Relaxed point defects in GaV3O9 (C2/c)

Each is one defect in a periodic cell, named by the atoms that it adds and removes. Nearby atoms may have rearranged, and its site needn't be the most stable one. Unless it was free, the lattice is the bulk crystal's, which may come from another functional.

One interstitial H atom (Ga6HO54V18, atomic moments summing to 0.9 μB), loosely relaxed in HSE06:
79
Lattice="-5.8318 0 8.059 -8.1051 0 -8.0666 -6.9685 -10.4074 -0.0038" pbc="T T T"
O -10.134 -2.784 -7.404
V -14.486 -9.693 -6.677
V -9.604 -3.609 -6.077
O -10.894 -4.692 -5.586
V -11.581 -6.285 -5.316
O -7.973 -0.093 -5.309
O -13.223 -6.178 -5.152
O -9.184 -2.554 -4.872
Ga -7.635 -1.652 -4.085
Ga -14.487 -5.209 -4.005
O -10.867 -6.806 -3.801
O -12.999 -4.121 -3.357
O -6.112 -0.703 -3.317
O -7.388 -3.174 -2.882
O -8.815 -0.81 -2.748
O -8.652 -7.982 -2.582
V -10.446 -0.634 -2.576
O -11.167 -9.229 -2.474
O -14.206 -6.531 -2.541
V -10.281 -7.706 -2.422
O -11.188 -2.211 -2.304
V -12.537 -10.229 -2.034
V -12.488 -3.341 -1.991
O -6.784 -5.626 -1.693
O -13.83 -9.144 -1.552
V -7.666 -4.138 -1.562
O -17.758 -9.985 -1.354
O -9.287 -4.443 -1.361
O -3.872 -3.264 -1.374
O -13.849 -2.39 -1.42
O -2.347 -0.969 -1.364
V -14.561 -7.566 -1.306
O -16.203 -7.713 -1.132
O -10.591 -6.86 -1.037
O -12.01 -4.435 -0.846
O -5.096 -0.816 -0.798
O -7.069 -3.347 -0.108
Ga -3.563 -1.816 -0.088
Ga -10.432 -5.174 0.033
O -0.097 -0.001 -0.047
Ga -17.395 -8.662 0.075
H -5.694 -7.513 0.188
O -13.864 -7.004 0.202
O -15.919 -9.762 0.711
O -8.854 -5.943 0.925
O -10.271 -3.524 1.14
O -4.731 -2.671 1.221
O -3.276 -0.335 1.215
O -18.673 -9.616 1.251
O -6.976 -8.014 1.316
O -11.587 -5.944 1.421
V -6.367 -2.828 1.399
O -17.05 -7.338 1.522
V -13.218 -6.179 1.603
O -14.049 -4.623 1.625
O -7.087 -1.244 1.719
V -8.352 -7.091 1.996
V -8.413 -0.161 2.06
O -9.637 -8.229 2.305
V -10.546 -9.745 2.488
V -10.626 -2.679 2.52
O -12.167 -9.458 2.632
O -6.698 -3.907 2.603
O -12.26 -2.399 2.626
O -9.741 -1.151 2.621
O -13.517 -7.062 2.967
O -14.891 -9.496 3.221
O -7.807 -6.38 3.38
O -10.087 -3.566 3.912
O -3.006 -0.063 3.976
Ga -13.327 -8.738 4.072
O -11.748 -8.021 4.907
O -13.113 -10.391 5.204
O -7.644 -4.22 5.153
V -9.288 -4.181 5.368
O -9.883 -5.795 5.507
V -11.314 -6.786 5.932
V -6.535 -0.82 6.578
O -10.821 -7.534 7.574

One interstitial H atom (Ga6HO54V18, charge -1), loosely relaxed in HSE06:
79
Lattice="-5.8318 0 8.059 -8.1051 0 -8.0666 -6.9685 -10.4074 -0.0038" pbc="T T T"
O -8.037 -0.01 -7.905
O -10.076 -2.783 -7.369
V -14.344 -9.625 -6.494
V -9.548 -3.604 -6.009
V -11.702 -6.159 -5.5
O -13.348 -5.91 -5.379
O -10.863 -4.577 -5.443
O -7.715 -0.099 -5.139
O -9.055 -2.526 -4.831
O -11.104 -6.961 -4.101
Ga -7.5 -1.761 -4.002
O -17.88 -10.322 -3.845
O -13.054 -4.101 -3.337
O -5.939 -1.031 -3.206
O -7.303 -3.407 -2.851
O -8.719 -7.82 -2.814
O -14.248 -6.576 -2.804
O -11.102 -9.268 -2.624
V -10.376 -7.674 -2.631
O -8.662 -0.982 -2.584
O -11.14 -2.279 -2.384
V -10.291 -0.736 -2.425
V -12.481 -10.215 -2.137
V -12.513 -3.296 -2.002
O -13.737 -9.108 -1.631
V -14.611 -7.591 -1.528
O -6.881 -5.854 -1.515
V -7.675 -4.284 -1.504
O -13.818 -2.249 -1.468
O -16.249 -7.874 -1.357
O -9.315 -4.455 -1.368
O -3.83 -3.07 -1.371
O -10.813 -6.785 -1.284
O -2.26 -0.782 -1.184
O -17.585 -10.258 -1.075
O -12.067 -4.349 -0.813
O -4.986 -0.621 -0.516
Ga -10.53 -5.317 -0.065
O -7.037 -3.509 -0.059
Ga -17.364 -8.598 0.044
O -13.981 -6.901 -0.014
Ga -3.442 -1.734 0.046
H -5.683 -0.605 0.172
O -8.948 -6.187 0.716
O -15.797 -9.452 0.882
O -17.148 -7.026 1.188
O -10.253 -3.761 1.172
O -11.674 -6.098 1.291
O -4.714 -2.683 1.254
O -6.973 -1.117 1.319
O -18.539 -9.424 1.404
V -6.358 -2.789 1.383
V -13.316 -6.295 1.454
O -3.101 -0.372 1.479
O -7.042 -8.057 1.611
O -14.082 -4.696 1.689
V -8.433 -7.068 2.014
V -8.34 -0.172 1.981
O -9.645 -1.281 2.307
O -9.722 -8.164 2.471
V -10.558 -2.791 2.47
O -12.18 -2.51 2.61
V -10.446 -9.751 2.708
O -13.654 -7.336 2.699
O -6.804 -3.613 2.74
O -12.09 -9.631 2.838
O -8.001 -6.069 3.258
O -14.765 -9.852 3.351
O -9.966 -3.538 3.937
Ga -6.436 -5.144 4.007
Ga -13.337 -8.702 4.063
O -11.788 -7.696 4.739
O -7.663 -4.26 5.3
O -13.007 -10.119 5.448
V -9.297 -4.108 5.453
O -10.034 -5.692 5.705
V -11.329 -6.816 6.062
V -6.443 -0.66 6.739
O -10.858 -7.824 7.285
